Relaxed structures: I4/mcm BaTe2(100) on F-43m InAs(111)A

2 cells of BaTe2(100) on 8 of InAs(111)A, with [001] along [10-1]; the film is strained by +3.5% and −3.7% in the plane and −0.1% along its normal. The learned potential PET-MAD placed the film on the substrate, for up to three pairs of terminations. DFT then relaxed up to 6 Å on each side of the interface, with the rest of the substrate held and the rest of the film rigid, and the same atoms of each slab alone.

The interface (56 As, 28 Ba, 56 In and 56 Te atoms), relaxed in r2SCAN+rVV10:
196
Lattice="8.6093 0 0 0 14.9118 0 0 0 64" pbc="T T F"
As 4.307 2.415 7.663
As 2.097 6.246 7.662
As 6.521 6.244 7.662
As 0.002 9.871 7.663
As 2.216 13.7 7.662
As 6.401 13.701 7.662
In 4.307 -0.001 8.827
In 2.574 3.971 8.839
In 6.053 3.959 8.831
In 4.309 6.977 8.83
In 0.003 7.455 8.827
In 1.748 11.415 8.831
In 6.879 11.426 8.839
In 0.004 14.433 8.83
As 0 0.017 11.422
As 2.136 3.714 11.428
As 6.473 3.715 11.427
As 4.305 7.473 11.422
As 2.168 11.17 11.427
As 6.441 11.17 11.428
As 0 7.451 11.457
As 4.305 14.907 11.457
In 2.167 1.229 12.311
In 6.443 1.23 12.311
In 4.304 4.97 12.321
In 8.608 4.984 12.312
In 2.138 8.686 12.311
In 6.472 8.685 12.311
In -0.001 12.426 12.321
In 4.303 12.439 12.312
As 2.152 1.243 14.946
As 6.457 1.243 14.946
As 0 4.971 14.946
As 4.305 4.971 14.946
As 2.152 8.698 14.946
As 6.457 8.698 14.946
As 0 12.427 14.946
As 4.305 12.427 14.946
In 0 2.485 15.825
In 4.305 2.485 15.825
In 2.152 6.213 15.825
In 6.457 6.213 15.825
In 0 9.941 15.825
In 4.305 9.941 15.825
In 2.152 13.669 15.825
In 6.457 13.669 15.825
As 0 2.485 18.461
As 4.305 2.485 18.461
As 2.152 6.213 18.461
As 6.457 6.213 18.461
As 0 9.941 18.461
As 4.305 9.941 18.461
As 2.152 13.669 18.461
As 6.457 13.669 18.461
In 0 0 19.34
In 4.305 0 19.34
In 2.152 3.728 19.34
In 6.457 3.728 19.34
In 0 7.456 19.34
In 4.305 7.456 19.34
In 2.152 11.184 19.34
In 6.457 11.184 19.34
As 0 0 21.976
As 4.305 0 21.976
As 2.152 3.728 21.976
As 6.457 3.728 21.976
As 0 7.456 21.976
As 4.305 7.456 21.976
As 2.152 11.184 21.976
As 6.457 11.184 21.976
In 2.152 1.243 22.855
In 6.457 1.243 22.855
In 0 4.971 22.855
In 4.305 4.971 22.855
In 2.152 8.698 22.855
In 6.457 8.698 22.855
In 0 12.427 22.855
In 4.305 12.427 22.855
As 2.152 1.243 25.491
As 6.457 1.243 25.491
As 0 4.971 25.491
As 4.305 4.971 25.491
As 2.152 8.698 25.491
As 6.457 8.698 25.491
As 0 12.427 25.491
As 4.305 12.427 25.491
In 4.305 2.469 26.144
In 0 9.919 26.175
In 2.146 6.222 26.372
In 6.463 6.222 26.373
In 2.171 13.676 26.416
In 6.438 13.676 26.415
In 0 2.492 26.546
In 4.304 9.959 26.478
As 4.303 2.31 28.671
As 8.604 9.742 28.724
As 2.189 6.216 29.013
As 6.414 6.215 29.014
As 2.154 13.713 29.073
As 6.447 13.714 29.071
As 4.299 10.073 29.216
As 8.607 2.558 29.36
In 2.432 3.716 29.845
In 6.172 3.717 29.848
In 1.891 11.196 29.826
In 6.705 11.196 29.823
In 8.607 7.384 29.874
In 4.3 0.064 30.024
In 4.301 7.504 29.951
In 8.605 14.879 30.096
As 4.3 4.052 31.749
As 8.599 11.247 31.749
Te 4.293 1.286 32.651
Te 8.588 6.547 32.655
Te 4.285 8.464 32.67
Te 8.598 13.801 32.757
Ba 6.479 3.849 34.013
Ba 2.1 3.853 33.995
Ba 2.183 11.178 34.003
Ba 6.396 11.177 33.999
Te 4.285 13.809 34.611
Te 8.603 1.298 34.716
Te 8.602 8.388 34.742
Te 4.28 6.647 34.78
Te 4.282 2.77 36.445
Te 8.592 12.266 36.429
Te 8.6 4.928 36.574
Te 4.288 10.121 36.571
Ba 2.135 0.067 37.284
Ba 6.44 0.07 37.253
Ba 6.442 7.522 37.441
Ba 2.136 7.521 37.478
Te 8.566 2.796 38.35
Te 4.32 4.796 38.353
Te 8.566 10.252 38.35
Te 4.32 12.252 38.353
Te 4.313 1.072 40.014
Te 8.563 6.528 40.009
Te 4.313 8.527 40.014
Te 8.563 13.984 40.009
Ba 2.135 3.8 40.957
Ba 6.441 3.799 41.004
Ba 2.135 11.256 40.957
Ba 6.441 11.255 41.004
Te 4.261 6.524 41.948
Te 4.261 13.98 41.948
Te 0.016 1.068 41.951
Te 0.016 8.524 41.951
Te 4.258 2.8 43.607
Te 0.008 4.8 43.611
Te 4.258 10.256 43.607
Te 0.008 12.255 43.611
Ba 2.137 0.071 44.602
Ba 6.439 0.072 44.555
Ba 2.137 7.527 44.602
Ba 6.439 7.528 44.555
Te 8.566 2.796 45.546
Te 4.32 4.796 45.548
Te 8.566 10.252 45.546
Te 4.32 12.252 45.548
Te 4.313 1.072 47.209
Te 8.563 6.528 47.204
Te 4.313 8.527 47.209
Te 8.563 13.984 47.204
Ba 2.135 3.8 48.153
Ba 6.441 3.799 48.2
Ba 2.135 11.256 48.153
Ba 6.441 11.255 48.2
Te 0.016 1.068 49.146
Te 4.261 6.524 49.144
Te 0.016 8.524 49.146
Te 4.261 13.98 49.144
Te 4.258 2.8 50.802
Te 0.008 4.8 50.807
Te 4.258 10.256 50.802
Te 0.008 12.255 50.807
Ba 2.136 0.072 51.819
Ba 6.437 0.07 51.786
Ba 2.136 7.528 51.819
Ba 6.437 7.526 51.786
Te 8.596 2.817 52.749
Te 8.596 10.273 52.749
Te 4.286 4.777 52.752
Te 4.286 12.233 52.752
Te 4.292 1.01 54.512
Te 8.584 6.592 54.511
Te 4.292 8.466 54.512
Te 8.584 14.047 54.511
Ba 2.131 3.797 55.252
Ba 6.441 3.801 55.252
Ba 2.131 11.253 55.252
Ba 6.441 11.257 55.252
Te 8.588 1.208 56.363
Te 4.288 6.386 56.356
Te 8.588 8.664 56.363
Te 4.288 13.842 56.356

The strained slab of I4/mcm BaTe2(100) alone (28 Ba and 56 Te atoms), relaxed in r2SCAN+rVV10:
84
Lattice="8.6093 0 0 0 14.9118 0 0 0 38.4" pbc="T T F"
Te 4.28 1.18 7.439
Te 8.587 6.359 7.437
Te 4.28 8.636 7.439
Te 8.586 13.815 7.437
Ba 2.128 3.77 8.514
Ba 6.434 3.769 8.514
Ba 2.128 11.226 8.514
Ba 6.434 11.226 8.514
Te 8.593 0.992 9.278
Te 4.274 6.545 9.278
Te 8.593 8.448 9.278
Te 4.274 14.002 9.277
Te 4.282 2.793 11.013
Te 8.585 4.748 11.014
Te 4.282 10.249 11.013
Te 8.585 12.203 11.014
Ba 2.13 0.041 11.982
Ba 6.433 0.043 11.95
Ba 2.13 7.497 11.982
Ba 6.433 7.5 11.95
Te 8.559 2.768 12.969
Te 4.314 4.768 12.971
Te 8.559 10.224 12.969
Te 4.314 12.224 12.971
Te 4.306 1.044 14.632
Te 8.556 6.5 14.627
Te 4.306 8.499 14.632
Te 8.556 13.956 14.627
Ba 2.128 3.772 15.575
Ba 6.435 3.771 15.622
Ba 2.128 11.228 15.575
Ba 6.435 11.227 15.622
Te 0.009 1.04 16.569
Te 4.255 6.496 16.566
Te 0.009 8.496 16.569
Te 4.255 13.952 16.566
Te 4.252 2.772 18.225
Te 0.002 4.771 18.23
Te 4.252 10.228 18.225
Te 0.002 12.227 18.23
Ba 2.13 0.043 19.22
Ba 6.433 0.044 19.173
Ba 2.13 7.499 19.22
Ba 6.433 7.5 19.173
Te 8.559 2.768 20.164
Te 4.314 4.768 20.167
Te 8.559 10.224 20.164
Te 4.314 12.224 20.167
Te 4.306 1.044 21.827
Te 8.556 6.5 21.823
Te 4.306 8.499 21.827
Te 8.556 13.956 21.823
Ba 2.128 3.772 22.771
Ba 6.435 3.771 22.818
Ba 2.128 11.228 22.771
Ba 6.435 11.227 22.818
Te 0.009 1.04 23.765
Te 4.255 6.496 23.762
Te 0.009 8.496 23.765
Te 4.255 13.952 23.762
Te 4.252 2.772 25.421
Te 0.002 4.771 25.425
Te 4.252 10.228 25.421
Te 0.002 12.227 25.425
Ba 2.129 0.044 26.437
Ba 6.43 0.042 26.404
Ba 2.129 7.5 26.437
Ba 6.43 7.498 26.404
Te 8.589 2.789 27.368
Te 4.28 4.749 27.37
Te 8.589 10.245 27.368
Te 4.28 12.205 27.37
Te 4.285 0.982 29.131
Te 8.578 6.564 29.129
Te 4.285 8.438 29.131
Te 8.578 14.02 29.129
Ba 2.125 3.769 29.87
Ba 6.434 3.773 29.87
Ba 2.125 11.225 29.87
Ba 6.434 11.229 29.87
Te 8.582 1.18 30.981
Te 4.281 6.358 30.974
Te 8.582 8.636 30.981
Te 4.281 13.814 30.974

The interface (56 As, 28 Ba, 56 In and 56 Te atoms), relaxed in r2SCAN+rVV10:
196
Lattice="8.6093 0 0 0 14.9118 0 0 0 64" pbc="T T F"
In 4.308 -0.001 7.587
In 0.003 7.455 7.587
As 0 2.475 8.617
As 4.304 9.931 8.617
As 4.303 2.349 9.096
As 2.045 6.272 9.094
As 6.577 6.274 9.097
As 8.608 9.805 9.096
As 2.273 13.73 9.097
As 6.349 13.728 9.094
In 0.004 0.141 9.793
In 2.021 3.648 9.794
In 6.585 3.646 9.79
In 4.309 7.597 9.793
In 2.281 11.102 9.79
In 6.326 11.104 9.794
In 0.009 7.454 10.436
In 4.314 14.909 10.436
As 2.155 3.73 12.494
As 6.456 3.729 12.492
As 4.305 7.451 12.492
As 2.151 11.185 12.492
As 6.46 11.186 12.494
As 0.001 14.907 12.492
As 4.305 0.002 12.925
As 0 7.458 12.925
In 2.152 1.243 13.451
In 6.457 1.243 13.451
In 0 4.971 13.451
In 4.305 4.971 13.451
In 2.152 8.698 13.451
In 6.457 8.698 13.451
In 0 12.427 13.451
In 4.305 12.427 13.451
As 2.152 1.243 16.087
As 6.457 1.243 16.087
As 0 4.971 16.087
As 4.305 4.971 16.087
As 2.152 8.698 16.087
As 6.457 8.698 16.087
As 0 12.427 16.087
As 4.305 12.427 16.087
In 0 2.485 16.966
In 4.305 2.485 16.966
In 2.152 6.213 16.966
In 6.457 6.213 16.966
In 0 9.941 16.966
In 4.305 9.941 16.966
In 2.152 13.669 16.966
In 6.457 13.669 16.966
As 0 2.485 19.602
As 4.305 2.485 19.602
As 2.152 6.213 19.602
As 6.457 6.213 19.602
As 0 9.941 19.602
As 4.305 9.941 19.602
As 2.152 13.669 19.602
As 6.457 13.669 19.602
In 0 0 20.481
In 4.305 0 20.481
In 2.152 3.728 20.481
In 6.457 3.728 20.481
In 0 7.456 20.481
In 4.305 7.456 20.481
In 2.152 11.184 20.481
In 6.457 11.184 20.481
As 0 0 23.117
As 4.305 0 23.117
As 2.152 3.728 23.117
As 6.457 3.728 23.117
As 0 7.456 23.117
As 4.305 7.456 23.117
As 2.152 11.184 23.117
As 6.457 11.184 23.117
In 2.152 1.243 23.995
In 6.457 1.243 23.995
In 0 4.971 23.995
In 4.305 4.971 23.995
In 2.152 8.698 23.995
In 6.457 8.698 23.995
In 0 12.427 23.995
In 4.305 12.427 23.995
As 6.471 1.23 26.623
As 2.143 1.262 26.584
As 4.319 4.973 26.633
As 2.155 8.718 26.585
As 6.436 8.688 26.624
As 8.592 12.428 26.633
As 8.582 4.982 26.673
As 4.325 12.437 26.673
In 0.005 2.468 27.543
In 4.305 2.47 27.454
In 2.17 6.242 27.465
In 4.291 9.923 27.546
In 8.603 9.926 27.458
In 2.13 13.7 27.467
In 6.418 6.235 27.62
In 6.491 13.688 27.614
As 0.056 2.15 30.145
As 4.321 2.482 30.093
As 2.489 6.395 30.115
As 4.242 9.603 30.148
As 8.592 9.938 30.098
As 1.814 13.854 30.118
In 0.07 7.297 30.185
In 4.234 14.754 30.185
As 6.642 13.777 30.341
As 6.268 6.326 30.35
In 2.026 3.812 30.488
In 2.278 11.27 30.492
In 6.659 3.737 30.635
In 6.252 11.187 30.635
Ba 8.589 0.071 33.045
Ba 4.276 7.519 33.071
Te 2.031 4.72 33.193
Te 2.214 12.174 33.197
Te 6.284 2.823 33.34
Te 6.557 10.285 33.352
Ba 4.254 0.05 34.02
Ba 8.594 7.507 34.008
Te 1.953 2.498 34.852
Te 6.279 5.117 34.877
Te 2.27 9.947 34.851
Te 6.605 12.591 34.873
Te 6.546 0.946 36.391
Te 2.229 6.547 36.403
Te 6.307 8.401 36.385
Te 2.014 14 36.409
Ba 4.253 3.722 37.399
Ba 8.556 3.801 37.434
Ba 8.596 11.173 37.432
Ba 4.297 11.258 37.395
Te 2.152 1.023 38.424
Te 6.398 6.479 38.421
Te 2.152 8.479 38.424
Te 6.398 13.935 38.421
Te 6.395 2.755 40.08
Te 2.145 4.755 40.084
Te 6.395 10.211 40.08
Te 2.145 12.21 40.084
Ba 8.576 0.027 41.028
Ba 8.576 7.483 41.028
Ba 4.274 0.026 41.075
Ba 4.274 7.482 41.075
Te 2.093 2.751 42.019
Te 6.457 4.751 42.021
Te 2.093 10.207 42.019
Te 6.457 12.207 42.021
Te 6.45 1.027 43.682
Te 2.091 6.483 43.677
Te 6.45 8.483 43.682
Te 2.091 13.939 43.677
Ba 4.271 3.755 44.626
Ba 4.271 11.211 44.626
Ba 8.578 3.754 44.672
Ba 8.578 11.21 44.672
Te 2.152 1.023 45.619
Te 6.398 6.479 45.617
Te 2.152 8.479 45.619
Te 6.398 13.935 45.617
Te 6.395 2.755 47.275
Te 2.145 4.755 47.28
Te 6.395 10.211 47.275
Te 2.145 12.21 47.28
Ba 8.576 0.027 48.224
Ba 8.576 7.483 48.224
Ba 4.274 0.026 48.27
Ba 4.274 7.482 48.27
Te 2.093 2.751 49.214
Te 6.457 4.751 49.217
Te 2.093 10.207 49.214
Te 6.457 12.207 49.217
Te 6.45 1.027 50.878
Te 2.091 6.483 50.873
Te 6.45 8.483 50.878
Te 2.091 13.939 50.873
Ba 4.269 3.753 51.857
Ba 8.577 3.755 51.889
Ba 4.269 11.209 51.857
Ba 8.577 11.211 51.889
Te 2.119 1.004 52.823
Te 6.428 6.5 52.82
Te 2.119 8.46 52.823
Te 6.428 13.956 52.82
Te 6.417 2.819 54.581
Te 2.124 4.693 54.583
Te 6.417 10.275 54.581
Te 2.124 12.149 54.583
Ba 4.273 0.028 55.323
Ba 8.573 0.024 55.323
Ba 4.273 7.484 55.323
Ba 8.573 7.48 55.323
Te 2.12 2.613 56.427
Te 6.421 4.891 56.434
Te 2.12 10.069 56.427
Te 6.421 12.347 56.434
